Relaxed surfaces of NH2In2S2Cl (Pmmn)

Miller indices refer to the conventional cell with roughly a = 3.6 Å, b = 5.2 Å, c = 14.2 Å. A slab's termination, or an adsorbate's site, needn't be the most stable one. Unless it was free, the lattice is the bulk crystal's, which may come from another functional.

A (001) slab (2 Cl, 4 H, 4 In, 2 N and 4 S atoms), relaxed in r2SCAN+rVV10:
16
Lattice="3.5993 0 0 0 5.2532 0 0 0 26.7213" pbc="T T F"
Cl 0.9 1.313 7.061
In 2.699 1.313 8.844
S 2.699 3.94 9.05
S 0.9 1.313 10.72
In 0.9 3.94 10.928
N 2.699 3.94 12.307
H 2.699 3.131 12.927
H 2.699 4.749 12.927
H 0.9 0.504 13.795
H 0.9 2.122 13.795
N 0.9 1.313 14.414
In 2.699 1.313 15.794
S 2.699 3.94 16.002
S 0.9 1.313 17.672
In 0.9 3.94 17.878
Cl 2.699 3.94 19.66

A (001) slab (2 Cl, 4 H, 4 In, 2 N and 4 S atoms), relaxed in r2SCAN+rVV10:
16
Lattice="3.5993 0 0 0 5.2532 0 0 0 27.6416" pbc="T T F"
H 0.9 0.497 7.087
H 0.9 2.129 7.087
N 0.9 1.313 7.695
In 2.699 1.313 9.071
S 2.699 3.94 9.265
S 0.9 1.313 10.95
In 0.9 3.94 11.142
Cl 2.699 3.94 12.921
Cl 0.9 1.313 14.721
In 2.699 1.313 16.499
S 2.699 3.94 16.692
S 0.9 1.313 18.376
In 0.9 3.94 18.571
N 2.699 3.94 19.946
H 2.699 3.124 20.554
H 2.699 4.756 20.554

A (001) slab (4 Cl, 8 H, 8 In, 4 N and 8 S atoms), relaxed in r2SCAN+rVV10 with the first 20 atoms held:
32
Lattice="3.5993 0 0 0 5.2532 0 0 0 40.7979" pbc="T T F"
H 2.699 3.136 12.973
H 2.699 4.744 12.973
H 0.9 0.509 13.748
H 0.9 2.117 13.748
N 0.9 1.313 14.367
In 2.699 1.313 15.733
S 2.699 3.94 15.945
S 0.9 1.313 17.59
In 0.9 3.94 17.793
Cl 2.699 3.94 19.551
Cl 0.9 1.313 21.247
In 2.699 1.313 23.005
S 2.699 3.94 23.208
S 0.9 1.313 24.853
In 0.9 3.94 25.064
N 2.699 3.94 26.431
H 2.699 3.136 27.05
H 2.699 4.744 27.05
H 0.9 0.509 27.825
H 0.9 2.117 27.825
Cl 0.9 1.313 7.088
In 2.699 1.313 8.87
S 2.699 3.94 9.086
S 0.9 1.313 10.746
In 0.9 3.94 10.964
N 2.699 3.94 12.348
N 0.9 1.313 28.45
In 2.699 1.313 29.834
S 2.699 3.94 30.052
S 0.9 1.313 31.712
In 0.9 3.94 31.928
Cl 2.699 3.94 33.71
